Relaxed structures: P-3m1 BaMg2P2(0001) on F-43m GaP(110)

5 cells of BaMg2P2(0001) on 4 of GaP(110), with [1-100] along [1-10]; the film is strained by +2.0% and −0.1% in the plane and −0.5% along its normal. The learned potential PET-MAD placed the film on the substrate, for up to three pairs of terminations. DFT then relaxed up to 6 Å on each side of the interface, with the rest of the substrate held and the rest of the film rigid, and the same atoms of each slab alone.

The interface (15 Ba, 40 Ga, 30 Mg and 70 P atoms), relaxed in r2SCAN+rVV10:
155
Lattice="-7.6854 0 0 -3.8427 -10.8689 0 0 0 53.76" pbc="T T F"
P -7.692 -9.667 6.757
P -3.849 -9.667 6.757
P -7.692 -4.232 6.757
P -3.849 -4.232 6.757
Ga -9.613 -8.53 7.357
Ga -5.77 -8.53 7.357
Ga -5.77 -3.096 7.357
Ga -1.927 -3.096 7.357
Ga -7.686 -5.433 8.806
Ga -3.843 -5.433 8.806
Ga -3.843 0.001 8.806
Ga 0 0.001 8.806
P -9.609 -6.791 8.892
P -5.766 -6.791 8.892
P -5.766 -1.357 8.892
P -1.924 -1.357 8.892
P -7.686 -9.533 10.783
P -3.843 -9.533 10.783
Ga -9.606 -8.165 10.82
Ga -5.763 -8.165 10.82
P -7.686 -4.099 10.783
P -3.843 -4.099 10.783
Ga -5.763 -2.731 10.82
Ga -1.92 -2.731 10.82
P -9.607 -6.793 12.719
P -5.764 -6.793 12.719
Ga -7.685 -5.434 12.719
Ga -3.843 -5.434 12.719
P -5.764 -1.359 12.719
P -1.921 -1.359 12.719
Ga -3.843 0 12.719
Ga 0 0 12.719
P -7.685 -9.51 14.641
P -3.843 -9.51 14.641
Ga -9.607 -8.152 14.641
Ga -5.764 -8.152 14.641
P -7.685 -4.076 14.641
P -3.843 -4.076 14.641
Ga -5.764 -2.717 14.641
Ga -1.921 -2.717 14.641
P -9.607 -6.793 16.562
P -5.764 -6.793 16.562
Ga -7.685 -5.434 16.562
Ga -3.843 -5.434 16.562
P -5.764 -1.359 16.562
P -1.921 -1.359 16.562
Ga -3.843 0 16.562
Ga 0 0 16.562
P -7.685 -9.51 18.483
P -3.843 -9.51 18.483
Ga -9.607 -8.152 18.483
Ga -5.764 -8.152 18.483
P -7.685 -4.076 18.483
P -3.843 -4.076 18.483
Ga -5.764 -2.717 18.483
Ga -1.921 -2.717 18.483
Ga -3.841 -5.473 20.344
Ga -7.671 -10.86 20.429
P -9.604 -6.811 20.392
P -5.773 -6.787 20.395
P -1.913 -1.353 20.382
P -5.771 -1.324 20.375
Ga -3.855 -10.839 20.461
Ga -7.695 -5.415 20.456
P -3.864 -4.042 22.216
Ga -9.63 -8.227 22.271
Ga -5.724 -8.134 22.309
Ga -5.779 -2.697 22.258
Ga -1.928 -2.7 22.294
P -7.652 -9.471 22.362
P -7.68 -4.06 22.423
P -3.867 -9.566 22.488
Ga -3.87 -5.729 23.742
P -9.601 -6.811 24.109
P -2.065 -1.46 24.234
P -5.689 -1.411 24.167
Ga -7.712 -10.759 24.333
P -5.754 -6.905 24.375
Ga -7.689 -5.479 24.366
Ga -7.723 -0.353 24.382
Mg -5.29 -8.991 26.27
Mg -1.623 -2.776 26.339
Mg -9.328 -7.449 26.444
P -7.822 -9.626 26.644
Mg -5.202 -5.156 26.577
Mg -5.365 -1.05 26.565
P -7.854 -5.011 26.8
P -0.199 -0.488 27.01
P -4.013 -3.016 27.453
P -3.987 -7.237 27.587
Ba -2.717 -0.708 29.186
Ba -10.414 -9.472 29.276
Ba -6.574 -7.266 29.286
Ba -2.649 -5.08 29.29
Ba -6.6 -2.932 29.26
P -5.273 -9.44 31.349
P -9.116 -7.266 31.349
P -5.273 -5.092 31.349
P -1.431 -2.919 31.349
P -5.273 -0.745 31.349
Mg -7.826 -9.441 32.103
Mg -3.983 -7.267 32.103
Mg -7.826 -5.093 32.103
Mg -3.983 -2.919 32.103
Mg -7.826 -0.745 32.103
Mg -5.282 -9.442 33.958
Mg -9.125 -7.268 33.958
Mg -5.282 -5.095 33.958
Mg -1.44 -2.921 33.958
Mg -5.282 -0.747 33.958
P -7.835 -9.442 34.713
P -3.992 -7.268 34.713
P -7.835 -5.094 34.713
P -3.992 -2.92 34.713
P -7.835 -0.747 34.713
Ba -10.398 -9.442 36.804
Ba -6.555 -7.268 36.804
Ba -2.712 -5.094 36.804
Ba -6.555 -2.92 36.804
Ba -2.712 -0.746 36.804
P -5.273 -9.44 38.893
P -9.116 -7.266 38.893
P -5.273 -5.092 38.893
P -1.431 -2.919 38.893
P -5.273 -0.745 38.893
Mg -7.826 -9.441 39.647
Mg -3.983 -7.267 39.647
Mg -7.826 -5.093 39.647
Mg -3.983 -2.919 39.647
Mg -7.826 -0.745 39.647
Mg -5.282 -9.442 41.502
Mg -9.125 -7.268 41.502
Mg -5.282 -5.095 41.502
Mg -1.44 -2.921 41.502
Mg -5.282 -0.747 41.502
P -7.835 -9.442 42.257
P -3.992 -7.268 42.257
P -7.835 -5.094 42.257
P -3.992 -2.92 42.257
P -7.835 -0.747 42.257
Ba -10.391 -9.442 44.327
Ba -6.549 -7.269 44.327
Ba -2.706 -5.095 44.327
Ba -6.549 -2.921 44.327
Ba -2.706 -0.747 44.327
P -5.271 -9.444 46.488
P -9.114 -7.271 46.488
P -5.271 -5.097 46.488
P -1.429 -2.923 46.488
P -5.271 -0.749 46.488
Mg -7.825 -9.441 47.027
Mg -3.982 -7.268 47.027
Mg -7.825 -5.094 47.027
Mg -3.982 -2.92 47.027
Mg -7.825 -0.746 47.027

The strained slab of P-3m1 BaMg2P2(0001) alone (15 Ba, 30 Mg and 30 P atoms), relaxed in r2SCAN+rVV10:
75
Lattice="-7.6854 0 0 -3.8427 -10.8689 0 0 0 33.6" pbc="T T F"
Mg -5.292 -9.442 6.549
Mg -9.135 -7.267 6.55
Mg -5.292 -5.094 6.549
Mg -1.45 -2.92 6.549
Mg -5.292 -0.746 6.549
P -7.847 -9.441 7.104
P -4.005 -7.268 7.104
P -7.847 -5.094 7.104
P -4.005 -2.92 7.104
P -7.847 -0.746 7.104
Ba -10.409 -9.441 9.258
Ba -6.566 -7.267 9.256
Ba -2.724 -5.093 9.259
Ba -6.566 -2.92 9.257
Ba -2.723 -0.746 9.258
P -5.277 -9.441 11.347
P -9.12 -7.267 11.347
P -5.277 -5.093 11.347
P -1.435 -2.919 11.347
P -5.277 -0.746 11.347
Mg -7.83 -9.441 12.101
Mg -3.987 -7.267 12.101
Mg -7.83 -5.093 12.101
Mg -3.987 -2.92 12.101
Mg -7.83 -0.746 12.101
Mg -5.287 -9.443 13.956
Mg -9.129 -7.269 13.956
Mg -5.287 -5.095 13.956
Mg -1.444 -2.921 13.956
Mg -5.287 -0.748 13.956
P -7.839 -9.442 14.711
P -3.996 -7.269 14.711
P -7.839 -5.095 14.711
P -3.996 -2.921 14.711
P -7.839 -0.747 14.711
Ba -10.402 -9.442 16.802
Ba -6.559 -7.268 16.802
Ba -2.716 -5.095 16.802
Ba -6.559 -2.921 16.802
Ba -2.716 -0.747 16.802
P -5.277 -9.441 18.891
P -9.12 -7.267 18.891
P -5.277 -5.093 18.891
P -1.435 -2.919 18.891
P -5.277 -0.746 18.891
Mg -7.83 -9.441 19.645
Mg -3.987 -7.267 19.645
Mg -7.83 -5.093 19.645
Mg -3.987 -2.92 19.645
Mg -7.83 -0.746 19.645
Mg -5.287 -9.443 21.5
Mg -9.129 -7.269 21.5
Mg -5.287 -5.095 21.5
Mg -1.444 -2.921 21.5
Mg -5.287 -0.748 21.5
P -7.839 -9.442 22.255
P -3.996 -7.269 22.255
P -7.839 -5.095 22.255
P -3.996 -2.921 22.255
P -7.839 -0.747 22.255
Ba -10.396 -9.443 24.325
Ba -6.553 -7.269 24.325
Ba -2.71 -5.096 24.325
Ba -6.553 -2.922 24.325
Ba -2.71 -0.748 24.325
P -5.276 -9.445 26.486
P -9.118 -7.271 26.486
P -5.276 -5.097 26.486
P -1.433 -2.924 26.486
P -5.276 -0.75 26.486
Mg -7.829 -9.442 27.025
Mg -3.986 -7.268 27.025
Mg -7.829 -5.094 27.025
Mg -3.987 -2.921 27.025
Mg -7.829 -0.747 27.025
